Relaxed structures from a DFT study of these cases:
- a top Zn atom (originally bonded to 3 O) carrying 2 Cl and 2 CO (the surface has 2 H on its O atoms) on bare wurtzite ZnO(10-10)
- a top Zn atom (originally bonded to 3 O) carrying 2 Cl and 1 CO (the surface has 2 H on its O atoms) on bare wurtzite ZnO(10-10)
- the etch reaction ZnO(s) + 2 HCl(g) + 2 CO(g) → ZnCl2(CO)2(g) + H2O(g) of bulk ZnO (P63mc)
- the reaction Zn* + 2 HCl(g) + 2 CO(g) → Zn vacancy holding 2 H + ZnCl2(CO)2(g) at a top Zn atom (originally bonded to 3 O) on bare wurtzite ZnO(10-10)
- the reaction ZnCl2(CO)* + CO(g) → ZnCl2(CO)2* at a top Zn atom (originally bonded to 3 O) on bare wurtzite ZnO(10-10)
- the reaction ZnCl2(CO)2* + 2 H* (on O) → Zn vacancy holding 2 H + ZnCl2(CO)2(g) at a top Zn atom (originally bonded to 3 O) on bare wurtzite ZnO(10-10)

They can include metastable forms and reference structures, such as a clean host or a free molecule. Learned potentials proposed many of the starting structures, and made any amorphous part.

A slab (2 C, 2 Cl, 2 H, 66 O and 64 Zn atoms), relaxed in r2SCAN+rVV10 with the first 64 atoms held:
136
Lattice="12.232 0 0 -5.4269 10.9622 0 0 0 30" pbc="T T F"
O 2.527 0.332 6
O 8.643 0.332 6
O 4.228 3.072 6
O 10.344 3.072 6
O -0.187 5.813 6
O 5.929 5.813 6
O 1.514 8.554 6
O 7.63 8.554 6
Zn 0.992 1.289 6.344
Zn 7.108 1.289 6.344
Zn 2.693 4.03 6.344
Zn 8.809 4.03 6.344
Zn -1.722 6.77 6.344
Zn 4.394 6.77 6.344
Zn -0.02 9.511 6.344
Zn 6.096 9.511 6.344
Zn 3.892 1.382 6.815
Zn 10.008 1.382 6.815
Zn -0.522 4.123 6.815
Zn 5.593 4.123 6.815
Zn 1.179 6.863 6.815
Zn 7.295 6.863 6.815
Zn -3.236 9.604 6.815
Zn 2.88 9.604 6.815
O 5.562 0.35 6.964
O 11.678 0.35 6.964
O 1.147 3.091 6.964
O 7.263 3.091 6.964
O 2.848 5.832 6.964
O 8.964 5.832 6.964
O -1.566 8.572 6.964
O 4.55 8.572 6.964
O 3.349 1.715 8.765
O 9.465 1.715 8.765
O -1.066 4.455 8.765
O 5.05 4.455 8.765
O 0.635 7.196 8.765
O 6.751 7.196 8.765
O -3.779 9.936 8.765
O 2.336 9.936 8.765
Zn 6.102 0.01 8.878
Zn 12.218 0.01 8.878
Zn 1.687 2.75 8.878
Zn 7.803 2.75 8.878
Zn 3.389 5.491 8.878
Zn 9.505 5.491 8.878
Zn -1.026 8.231 8.878
Zn 5.09 8.231 8.878
Zn 3.021 0.02 9.675
Zn 9.136 0.02 9.675
Zn 4.722 2.76 9.675
Zn 10.838 2.76 9.675
Zn 0.307 5.501 9.675
Zn 6.423 5.501 9.675
Zn 2.008 8.242 9.675
Zn 8.124 8.242 9.675
O 0.285 1.722 9.758
O 6.401 1.722 9.758
O 1.986 4.463 9.758
O 8.102 4.463 9.758
O -2.428 7.203 9.758
O 3.688 7.203 9.758
O -0.727 9.944 9.758
O 5.389 9.944 9.758
O 2.498 0.384 11.549
O 5.867 5.812 11.548
O 8.612 0.348 11.555
Zn 0.818 1.417 11.642
Zn 6.927 1.394 11.636
O 4.202 3.085 11.598
O 10.321 3.092 11.568
Zn 2.525 4.128 11.65
Zn 8.636 4.126 11.645
O -0.209 5.824 11.556
Zn -1.878 6.86 11.611
Zn 4.196 6.859 11.642
O 1.483 8.56 11.568
O 7.598 8.57 11.552
Zn -0.19 9.612 11.644
Zn 5.925 9.609 11.634
Zn 10.02 1.37 12.434
Zn 7.297 6.828 12.367
Zn -3.207 9.613 12.367
Zn 2.892 9.596 12.434
O 5.557 0.346 12.533
O 11.69 0.339 12.544
Zn 3.884 1.368 12.514
O 7.257 3.087 12.533
Zn -0.532 4.135 12.469
Zn 5.599 4.133 12.514
O 8.973 5.843 12.521
Zn 1.161 6.861 12.47
O -1.58 8.549 12.521
O 4.558 8.557 12.544
O 1.135 3.102 12.579
O 2.827 5.827 12.58
O 9.476 1.689 14.341
O 6.721 7.074 14.276
O 2.366 9.94 14.341
O -3.681 10.018 14.277
O 3.353 1.658 14.441
O 5.103 4.481 14.441
O -1.128 4.584 14.373
O 0.495 7.195 14.373
Zn 0.008 0.038 14.474
Zn 6.102 0.008 14.467
Zn 1.696 2.721 14.528
Zn 7.803 2.748 14.467
Zn 3.415 5.494 14.528
Zn 9.407 5.652 14.472
Zn -1.213 8.243 14.471
Zn 5.071 8.197 14.474
H 7.564 7.429 14.639
H -3.622 9.105 14.637
Zn -1.286 2.759 14.946
Zn 2.059 8.148 14.948
Zn 4.89 2.659 14.989
Zn 0.516 5.371 14.951
Zn 3.917 10.856 14.96
O 8.214 4.418 15.244
O -2.942 7.521 15.213
O -0.638 9.859 15.244
O 0.234 1.748 15.273
O 6.439 1.697 15.288
O 2.038 4.428 15.325
O 3.64 7.235 15.275
O 5.476 9.888 15.279
Zn 6.575 5.34 15.395
Zn -2.191 10.919 15.394
Zn -3.765 8.039 16.865
C 6.622 9.176 17.266
Cl 6.822 6.266 17.487
Cl -2.909 10.284 17.487
O 5.931 9.601 18.052
C -2.626 7.294 18.525
O -2.028 6.886 19.381

A slab (2 C, 2 Cl, 2 H, 66 O and 64 Zn atoms), relaxed in r2SCAN+rVV10 with the first 64 atoms held:
136
Lattice="12.232 0 0 -5.4269 10.9622 0 0 0 30" pbc="T T F"
O 2.527 0.332 6
O 8.643 0.332 6
O 4.228 3.072 6
O 10.344 3.072 6
O -0.187 5.813 6
O 5.929 5.813 6
O 1.514 8.554 6
O 7.63 8.554 6
Zn 0.992 1.289 6.344
Zn 7.108 1.289 6.344
Zn 2.693 4.03 6.344
Zn 8.809 4.03 6.344
Zn -1.722 6.77 6.344
Zn 4.394 6.77 6.344
Zn -0.02 9.511 6.344
Zn 6.096 9.511 6.344
Zn 3.892 1.382 6.815
Zn 10.008 1.382 6.815
Zn -0.522 4.123 6.815
Zn 5.593 4.123 6.815
Zn 1.179 6.863 6.815
Zn 7.295 6.863 6.815
Zn -3.236 9.604 6.815
Zn 2.88 9.604 6.815
O 5.562 0.35 6.964
O 11.678 0.35 6.964
O 1.147 3.091 6.964
O 7.263 3.091 6.964
O 2.848 5.832 6.964
O 8.964 5.832 6.964
O -1.566 8.572 6.964
O 4.55 8.572 6.964
O 3.349 1.715 8.765
O 9.465 1.715 8.765
O -1.066 4.455 8.765
O 5.05 4.455 8.765
O 0.635 7.196 8.765
O 6.751 7.196 8.765
O -3.779 9.936 8.765
O 2.336 9.936 8.765
Zn 6.102 0.01 8.878
Zn 12.218 0.01 8.878
Zn 1.687 2.75 8.878
Zn 7.803 2.75 8.878
Zn 3.389 5.491 8.878
Zn 9.505 5.491 8.878
Zn -1.026 8.231 8.878
Zn 5.09 8.231 8.878
Zn 3.021 0.02 9.675
Zn 9.136 0.02 9.675
Zn 4.722 2.76 9.675
Zn 10.838 2.76 9.675
Zn 0.307 5.501 9.675
Zn 6.423 5.501 9.675
Zn 2.008 8.242 9.675
Zn 8.124 8.242 9.675
O 0.285 1.722 9.758
O 6.401 1.722 9.758
O 1.986 4.463 9.758
O 8.102 4.463 9.758
O -2.428 7.203 9.758
O 3.688 7.203 9.758
O -0.727 9.944 9.758
O 5.389 9.944 9.758
O 2.498 0.384 11.549
O 5.866 5.81 11.548
O 8.611 0.347 11.555
Zn 0.818 1.417 11.642
Zn 6.927 1.394 11.636
O 4.203 3.084 11.6
O 10.321 3.092 11.57
Zn 2.524 4.127 11.65
Zn 8.636 4.125 11.644
O -0.209 5.823 11.557
Zn -1.877 6.86 11.61
Zn 4.196 6.859 11.642
O 1.484 8.56 11.57
O 7.598 8.57 11.553
Zn -0.189 9.613 11.644
Zn 5.926 9.609 11.634
Zn 10.018 1.369 12.435
Zn 7.297 6.827 12.365
Zn -3.206 9.613 12.365
Zn 2.893 9.595 12.435
O 5.556 0.347 12.534
O 11.689 0.339 12.544
Zn 3.883 1.368 12.515
O 7.257 3.087 12.534
Zn -0.531 4.135 12.47
Zn 5.599 4.133 12.515
O 8.973 5.843 12.52
Zn 1.161 6.861 12.47
O -1.579 8.549 12.52
O 4.559 8.556 12.544
O 1.136 3.102 12.58
O 2.828 5.826 12.58
O 9.473 1.686 14.341
O 6.722 7.071 14.275
O 2.368 9.944 14.341
O -3.679 10.02 14.275
O 3.35 1.654 14.444
O 5.107 4.483 14.445
O -1.124 4.586 14.374
O 0.494 7.192 14.374
Zn 0.009 0.04 14.473
Zn 6.103 0.012 14.467
Zn 1.693 2.718 14.529
Zn 7.799 2.746 14.467
Zn 3.419 5.496 14.529
Zn 9.41 5.652 14.468
Zn -1.214 8.241 14.468
Zn 5.071 8.194 14.473
H 7.566 7.427 14.634
H -3.624 9.106 14.633
Zn -1.296 2.762 14.946
Zn 2.053 8.154 14.946
Zn 4.882 2.663 14.992
Zn 0.524 5.368 14.952
Zn 3.924 10.851 14.96
O 8.223 4.414 15.244
O -2.943 7.521 15.207
O -0.632 9.855 15.244
O 6.432 1.701 15.29
O 0.227 1.752 15.272
O 2.044 4.425 15.325
O 3.634 7.239 15.272
O 5.483 9.884 15.28
Zn 6.584 5.337 15.398
Zn -2.187 10.913 15.396
Zn -3.783 8.045 16.858
C 6.615 9.178 17.277
Cl 6.838 6.27 17.485
Cl -2.909 10.269 17.485
O 5.921 9.607 18.058
C -2.445 7.196 18.335
O -1.653 6.688 18.944

A slab (2 C, 2 Cl, 2 H, 66 O and 64 Zn atoms), relaxed in r2SCAN+rVV10 with the first 64 atoms held:
136
Lattice="12.232 0 0 -5.4269 10.9622 0 0 0 30" pbc="T T F"
O 2.527 0.332 6
O 8.643 0.332 6
O 4.228 3.072 6
O 10.344 3.072 6
O -0.187 5.813 6
O 5.929 5.813 6
O 1.514 8.554 6
O 7.63 8.554 6
Zn 0.992 1.289 6.344
Zn 7.108 1.289 6.344
Zn 2.693 4.03 6.344
Zn 8.809 4.03 6.344
Zn -1.722 6.77 6.344
Zn 4.394 6.77 6.344
Zn -0.02 9.511 6.344
Zn 6.096 9.511 6.344
Zn 3.892 1.382 6.815
Zn 10.008 1.382 6.815
Zn -0.522 4.123 6.815
Zn 5.593 4.123 6.815
Zn 1.179 6.863 6.815
Zn 7.295 6.863 6.815
Zn -3.236 9.604 6.815
Zn 2.88 9.604 6.815
O 5.562 0.35 6.964
O 11.678 0.35 6.964
O 1.147 3.091 6.964
O 7.263 3.091 6.964
O 2.848 5.832 6.964
O 8.964 5.832 6.964
O -1.566 8.572 6.964
O 4.55 8.572 6.964
O 3.349 1.715 8.765
O 9.465 1.715 8.765
O -1.066 4.455 8.765
O 5.05 4.455 8.765
O 0.635 7.196 8.765
O 6.751 7.196 8.765
O -3.779 9.936 8.765
O 2.336 9.936 8.765
Zn 6.102 0.01 8.878
Zn 12.218 0.01 8.878
Zn 1.687 2.75 8.878
Zn 7.803 2.75 8.878
Zn 3.389 5.491 8.878
Zn 9.505 5.491 8.878
Zn -1.026 8.231 8.878
Zn 5.09 8.231 8.878
Zn 3.021 0.02 9.675
Zn 9.136 0.02 9.675
Zn 4.722 2.76 9.675
Zn 10.838 2.76 9.675
Zn 0.307 5.501 9.675
Zn 6.423 5.501 9.675
Zn 2.008 8.242 9.675
Zn 8.124 8.242 9.675
O 0.285 1.722 9.758
O 6.401 1.722 9.758
O 1.986 4.463 9.758
O 8.102 4.463 9.758
O -2.428 7.203 9.758
O 3.688 7.203 9.758
O -0.727 9.944 9.758
O 5.389 9.944 9.758
O 7.598 8.578 11.546
O 2.503 0.348 11.563
O 8.609 0.369 11.553
Zn 0.826 1.388 11.642
Zn 6.926 1.417 11.642
O 4.214 3.072 11.611
O 10.324 3.102 11.567
Zn 2.532 4.105 11.646
Zn 8.638 4.126 11.634
O -0.201 5.819 11.562
O 5.876 5.81 11.557
Zn -1.862 6.87 11.598
Zn 4.205 6.854 11.633
O 1.47 8.554 11.567
Zn -0.195 9.629 11.632
Zn 5.921 9.609 11.635
Zn 10.03 1.375 12.434
Zn 1.203 6.838 12.448
Zn 7.295 6.85 12.364
Zn 2.859 9.621 12.422
O 5.57 0.349 12.539
O 11.686 0.334 12.548
Zn 3.88 1.349 12.521
O 7.259 3.11 12.542
Zn -0.509 4.12 12.462
Zn 5.593 4.14 12.535
O 8.971 5.859 12.503
O -1.572 8.552 12.515
O 4.515 8.568 12.51
Zn -3.252 9.614 12.489
O 1.148 3.079 12.579
O 2.857 5.801 12.579
O 9.461 1.755 14.327
O 6.65 7.166 14.253
O 2.346 9.957 14.339
O -1.101 4.556 14.376
Zn 9.438 5.607 14.398
O 0.582 7.14 14.368
Zn 4.946 8.234 14.442
Zn -0.987 8.287 14.374
O -3.727 9.789 14.371
Zn 6.097 0.064 14.489
O 3.368 1.598 14.46
Zn 1.712 2.658 14.524
Zn 7.794 2.817 14.485
O 5.136 4.505 14.48
Zn 3.417 5.475 14.533
Zn -5.342 10.887 14.469
H 7.281 7.817 14.592
H -3.199 8.316 14.698
Zn -1.228 2.708 14.933
Zn 3.885 10.929 14.934
Zn 4.859 2.669 15.01
Zn 0.546 5.323 14.979
Zn 2.084 8.178 14.976
O -2.781 7.529 15.193
O 5.403 9.911 15.228
O 0.26 1.668 15.266
O 6.444 1.749 15.298
O 2.068 4.367 15.322
O 8.206 4.495 15.262
O 3.621 7.202 15.317
O -0.61 9.878 15.269
Zn -2.293 10.771 15.308
Zn 6.596 5.459 15.388
Zn -3.721 8.146 16.894
C 6.569 9.425 17.203
O -0.86 6.274 17.47
Cl 7.045 6.465 17.484
Cl -2.748 10.079 17.585
C -1.807 6.844 17.686
O 5.92 9.895 18

A slab (2 C, 2 Cl, 2 H, 66 O and 64 Zn atoms), relaxed in r2SCAN+rVV10 with the first 64 atoms held:
136
Lattice="12.232 0 0 -5.4269 10.9622 0 0 0 30" pbc="T T F"
O 2.527 0.332 6
O 8.643 0.332 6
O 4.228 3.072 6
O 10.344 3.072 6
O -0.187 5.813 6
O 5.929 5.813 6
O 1.514 8.554 6
O 7.63 8.554 6
Zn 0.992 1.289 6.344
Zn 7.108 1.289 6.344
Zn 2.693 4.03 6.344
Zn 8.809 4.03 6.344
Zn -1.722 6.77 6.344
Zn 4.394 6.77 6.344
Zn -0.02 9.511 6.344
Zn 6.096 9.511 6.344
Zn 3.892 1.382 6.815
Zn 10.008 1.382 6.815
Zn -0.522 4.123 6.815
Zn 5.593 4.123 6.815
Zn 1.179 6.863 6.815
Zn 7.295 6.863 6.815
Zn -3.236 9.604 6.815
Zn 2.88 9.604 6.815
O 5.562 0.35 6.964
O 11.678 0.35 6.964
O 1.147 3.091 6.964
O 7.263 3.091 6.964
O 2.848 5.832 6.964
O 8.964 5.832 6.964
O -1.566 8.572 6.964
O 4.55 8.572 6.964
O 3.349 1.715 8.765
O 9.465 1.715 8.765
O -1.066 4.455 8.765
O 5.05 4.455 8.765
O 0.635 7.196 8.765
O 6.751 7.196 8.765
O -3.779 9.936 8.765
O 2.336 9.936 8.765
Zn 6.102 0.01 8.878
Zn 12.218 0.01 8.878
Zn 1.687 2.75 8.878
Zn 7.803 2.75 8.878
Zn 3.389 5.491 8.878
Zn 9.505 5.491 8.878
Zn -1.026 8.231 8.878
Zn 5.09 8.231 8.878
Zn 3.021 0.02 9.675
Zn 9.136 0.02 9.675
Zn 4.722 2.76 9.675
Zn 10.838 2.76 9.675
Zn 0.307 5.501 9.675
Zn 6.423 5.501 9.675
Zn 2.008 8.242 9.675
Zn 8.124 8.242 9.675
O 0.285 1.722 9.758
O 6.401 1.722 9.758
O 1.986 4.463 9.758
O 8.102 4.463 9.758
O -2.428 7.203 9.758
O 3.688 7.203 9.758
O -0.727 9.944 9.758
O 5.389 9.944 9.758
O 7.618 8.557 11.549
O 2.496 0.327 11.562
O 8.603 0.353 11.552
Zn 0.834 1.379 11.634
Zn 6.931 1.391 11.617
O 4.179 3.097 11.556
O 10.308 3.075 11.568
Zn 8.642 4.142 11.618
O -0.22 5.83 11.566
O 5.916 5.838 11.561
Zn -1.906 6.878 11.647
Zn 4.237 6.862 11.635
O 1.493 8.58 11.568
Zn -0.201 9.603 11.62
Zn 5.956 9.59 11.618
Zn 2.501 4.141 11.655
Zn 10.014 1.351 12.444
Zn -0.537 4.121 12.449
Zn 1.171 6.872 12.449
Zn 2.907 9.608 12.446
O 11.673 0.325 12.549
O 5.542 0.354 12.514
Zn 3.863 1.397 12.46
O 7.244 3.098 12.508
Zn 5.563 4.139 12.456
Zn 7.314 6.89 12.527
Zn -3.253 9.569 12.526
O 1.126 3.079 12.568
O 2.843 5.845 12.567
O 8.975 5.805 12.565
O -1.544 8.564 12.564
O 4.563 8.578 12.55
O 9.462 1.695 14.339
O 2.356 9.952 14.343
Zn 0.125 0.011 14.403
O 3.377 1.707 14.371
Zn 7.819 2.787 14.356
O 5.07 4.435 14.365
O -1.108 4.49 14.374
O 0.588 7.221 14.375
O 6.788 7.156 14.368
Zn 5.149 8.102 14.403
O -3.728 9.924 14.366
Zn 0.648 10.94 14.366
Zn 1.686 2.716 14.517
Zn 3.416 5.503 14.515
Zn 9.423 5.507 14.502
Zn -1.078 8.295 14.502
Zn -1.237 2.668 14.947
Zn 0.489 5.391 14.936
Zn 2.163 8.145 14.949
Zn 6.605 5.42 14.994
Zn -2.25 10.852 14.994
O 6.434 1.703 15.216
Zn 4.731 2.757 15.244
H -3.314 7.752 15.183
Zn 9.134 0.025 15.253
O 0.276 1.686 15.319
O 2.022 4.438 15.283
O -2.492 7.241 15.276
O 3.714 7.224 15.318
O 5.395 9.938 15.291
O 8.116 4.373 15.396
O -0.644 9.966 15.395
H 5.656 9.777 16.206
Zn 6.676 1.595 17.098
Cl 8.667 0.334 17.497
Cl 4.67 2.844 17.573
C 7.804 3.372 17.721
C 0.134 10.759 17.757
O 8.307 4.152 18.359
O -0.36 9.969 18.387

A slab (2 C, 2 Cl, 2 H, 66 O and 64 Zn atoms), relaxed in r2SCAN+rVV10 with the first 64 atoms held:
136
Lattice="12.232 0 0 -5.4269 10.9622 0 0 0 30" pbc="T T F"
O 2.527 0.332 6
O 8.643 0.332 6
O 4.228 3.072 6
O 10.344 3.072 6
O -0.187 5.813 6
O 5.929 5.813 6
O 1.514 8.554 6
O 7.63 8.554 6
Zn 0.992 1.289 6.344
Zn 7.108 1.289 6.344
Zn 2.693 4.03 6.344
Zn 8.809 4.03 6.344
Zn -1.722 6.77 6.344
Zn 4.394 6.77 6.344
Zn -0.02 9.511 6.344
Zn 6.096 9.511 6.344
Zn 3.892 1.382 6.815
Zn 10.008 1.382 6.815
Zn -0.522 4.123 6.815
Zn 5.593 4.123 6.815
Zn 1.179 6.863 6.815
Zn 7.295 6.863 6.815
Zn -3.236 9.604 6.815
Zn 2.88 9.604 6.815
O 5.562 0.35 6.964
O 11.678 0.35 6.964
O 1.147 3.091 6.964
O 7.263 3.091 6.964
O 2.848 5.832 6.964
O 8.964 5.832 6.964
O -1.566 8.572 6.964
O 4.55 8.572 6.964
O 3.349 1.715 8.765
O 9.465 1.715 8.765
O -1.066 4.455 8.765
O 5.05 4.455 8.765
O 0.635 7.196 8.765
O 6.751 7.196 8.765
O -3.779 9.936 8.765
O 2.336 9.936 8.765
Zn 6.102 0.01 8.878
Zn 12.218 0.01 8.878
Zn 1.687 2.75 8.878
Zn 7.803 2.75 8.878
Zn 3.389 5.491 8.878
Zn 9.505 5.491 8.878
Zn -1.026 8.231 8.878
Zn 5.09 8.231 8.878
Zn 3.021 0.02 9.675
Zn 9.136 0.02 9.675
Zn 4.722 2.76 9.675
Zn 10.838 2.76 9.675
Zn 0.307 5.501 9.675
Zn 6.423 5.501 9.675
Zn 2.008 8.242 9.675
Zn 8.124 8.242 9.675
O 0.285 1.722 9.758
O 6.401 1.722 9.758
O 1.986 4.463 9.758
O 8.102 4.463 9.758
O -2.428 7.203 9.758
O 3.688 7.203 9.758
O -0.727 9.944 9.758
O 5.389 9.944 9.758
O 2.507 0.331 11.567
O 8.602 0.351 11.552
Zn 0.841 1.378 11.631
Zn 6.923 1.377 11.616
O 4.171 3.085 11.554
O 10.311 3.078 11.566
Zn 8.648 4.141 11.611
O -0.223 5.827 11.568
O 5.915 5.849 11.555
Zn -1.907 6.876 11.646
Zn 4.23 6.868 11.636
O 1.493 8.586 11.57
O 7.62 8.558 11.55
Zn -0.199 9.617 11.631
Zn 5.955 9.589 11.617
Zn 2.498 4.138 11.654
Zn 10.019 1.349 12.432
Zn 5.554 4.142 12.427
Zn 1.166 6.877 12.448
O 11.677 0.327 12.543
Zn 3.871 1.393 12.484
O 7.237 3.101 12.487
Zn -0.534 4.12 12.456
Zn 7.312 6.892 12.528
Zn -3.248 9.569 12.525
Zn 2.902 9.613 12.46
O 5.554 0.356 12.557
O 1.126 3.077 12.572
O 2.836 5.845 12.558
O 8.969 5.801 12.567
O -1.543 8.561 12.557
O 4.563 8.581 12.553
O 9.459 1.705 14.322
Zn 7.806 2.769 14.31
O 5.056 4.434 14.32
Zn 0.129 0.01 14.396
O 3.386 1.708 14.401
O -1.123 4.486 14.384
O 6.795 7.15 14.375
O 0.588 7.219 14.374
Zn 5.154 8.103 14.404
O -3.726 9.926 14.361
O 2.364 9.959 14.359
Zn 0.654 10.951 14.437
Zn 1.69 2.716 14.52
Zn 3.402 5.5 14.507
Zn 9.416 5.513 14.495
Zn -1.077 8.298 14.501
Zn -1.233 2.659 14.948
Zn 0.473 5.394 14.944
Zn 6.555 5.419 14.993
Zn 2.161 8.146 14.953
Zn -2.245 10.839 15.007
H -3.317 7.752 15.18
Zn 9.144 0.035 15.256
O 0.278 1.683 15.318
O 6.45 1.727 15.276
Zn 4.737 2.769 15.253
O 2.009 4.441 15.281
O -2.496 7.238 15.27
O 3.716 7.22 15.306
O 5.401 9.936 15.284
O 8.089 4.364 15.384
O -0.649 9.952 15.4
H 5.664 9.788 16.201
Zn 6.909 1.983 17.112
C 8.143 3.642 17.407
Cl 8.804 0.489 17.477
Cl 4.858 3.321 17.498
O 8.828 4.339 17.984
C 5.763 0.513 18.228
O -0.33 10.752 18.767

A slab (2 C, 2 Cl, 2 H, 66 O and 64 Zn atoms), relaxed in r2SCAN+rVV10 with the first 64 atoms held:
136
Lattice="12.232 0 0 -5.4269 10.9622 0 0 0 30" pbc="T T F"
O 2.527 0.332 6
O 8.643 0.332 6
O 4.228 3.072 6
O 10.344 3.072 6
O -0.187 5.813 6
O 5.929 5.813 6
O 1.514 8.554 6
O 7.63 8.554 6
Zn 0.992 1.289 6.344
Zn 7.108 1.289 6.344
Zn 2.693 4.03 6.344
Zn 8.809 4.03 6.344
Zn -1.722 6.77 6.344
Zn 4.394 6.77 6.344
Zn -0.02 9.511 6.344
Zn 6.096 9.511 6.344
Zn 3.892 1.382 6.815
Zn 10.008 1.382 6.815
Zn -0.522 4.123 6.815
Zn 5.593 4.123 6.815
Zn 1.179 6.863 6.815
Zn 7.295 6.863 6.815
Zn -3.236 9.604 6.815
Zn 2.88 9.604 6.815
O 5.562 0.35 6.964
O 11.678 0.35 6.964
O 1.147 3.091 6.964
O 7.263 3.091 6.964
O 2.848 5.832 6.964
O 8.964 5.832 6.964
O -1.566 8.572 6.964
O 4.55 8.572 6.964
O 3.349 1.715 8.765
O 9.465 1.715 8.765
O -1.066 4.455 8.765
O 5.05 4.455 8.765
O 0.635 7.196 8.765
O 6.751 7.196 8.765
O -3.779 9.936 8.765
O 2.336 9.936 8.765
Zn 6.102 0.01 8.878
Zn 12.218 0.01 8.878
Zn 1.687 2.75 8.878
Zn 7.803 2.75 8.878
Zn 3.389 5.491 8.878
Zn 9.505 5.491 8.878
Zn -1.026 8.231 8.878
Zn 5.09 8.231 8.878
Zn 3.021 0.02 9.675
Zn 9.136 0.02 9.675
Zn 4.722 2.76 9.675
Zn 10.838 2.76 9.675
Zn 0.307 5.501 9.675
Zn 6.423 5.501 9.675
Zn 2.008 8.242 9.675
Zn 8.124 8.242 9.675
O 0.285 1.722 9.758
O 6.401 1.722 9.758
O 1.986 4.463 9.758
O 8.102 4.463 9.758
O -2.428 7.203 9.758
O 3.688 7.203 9.758
O -0.727 9.944 9.758
O 5.389 9.944 9.758
O 8.599 0.336 11.547
O 4.152 3.073 11.542
O 5.913 5.886 11.537
O 2.525 0.33 11.578
Zn 6.915 1.347 11.604
Zn 0.861 1.381 11.628
O 10.325 3.091 11.553
Zn 8.667 4.152 11.596
O -0.235 5.822 11.57
Zn 4.221 6.885 11.642
O 7.621 8.522 11.569
O 1.495 8.608 11.579
Zn 5.961 9.562 11.614
Zn 2.492 4.142 11.656
Zn -1.925 6.868 11.655
Zn -0.203 9.638 11.652
Zn 10.055 1.334 12.362
O 7.216 3.109 12.397
Zn 5.547 4.168 12.359
Zn 1.147 6.892 12.44
O 11.7 0.308 12.519
Zn 3.878 1.399 12.51
Zn -0.536 4.12 12.48
O 2.815 5.859 12.539
Zn -3.253 9.562 12.523
Zn 2.902 9.62 12.499
O 5.566 0.368 12.614
O 1.128 3.075 12.581
O 8.962 5.786 12.598
Zn 7.294 6.869 12.592
O -1.547 8.556 12.554
O 4.565 8.586 12.583
O 9.468 1.721 14.204
Zn 7.814 2.75 14.165
O 5.033 4.453 14.209
Zn 0.126 0.017 14.381
O -1.136 4.475 14.409
O 6.779 7.061 14.449
O 0.582 7.225 14.371
Zn 5.169 8.081 14.433
O -3.731 9.926 14.361
O 2.375 10.004 14.418
Zn 6.1 0.06 14.535
O 3.404 1.727 14.451
Zn 1.686 2.723 14.533
Zn 3.393 5.508 14.48
Zn 9.373 5.46 14.527
Zn -1.096 8.286 14.499
Zn 0.463 5.398 14.938
Zn -1.268 2.642 14.985
Zn 2.144 8.171 14.952
Zn -2.247 10.839 15.005
Zn 9.178 0.1 15.239
Zn 4.811 2.806 15.172
Zn 6.451 5.373 15.195
H -3.326 7.704 15.21
O 0.272 1.682 15.311
O 2.004 4.453 15.282
O -2.501 7.196 15.282
O 3.69 7.226 15.297
O 5.394 9.939 15.29
O 6.497 1.826 15.359
O 8.063 4.256 15.428
O -0.652 9.947 15.372
H 5.683 9.817 16.203
Zn 7.413 2.839 16.834
Cl 5.358 4.236 17.191
Cl 9.227 1.24 17.266
C 8.422 4.255 18.189
C 6.236 1.408 18.261
O 8.993 5.155 18.542
O 5.541 0.583 18.575

A molecule (2 C, 2 Cl, 2 O and 1 Zn atoms), relaxed in r2SCAN+rVV10:
7
pbc="F F F"
Zn -0.319 0.615 -0.22
Cl -1.535 0.17 -1.917
Cl 0.314 2.192 1.071
C 1.642 -0.246 -0.814
O 2.644 -0.371 -1.302
C -1.046 -0.907 1.226
O -1.7 -1.452 1.955
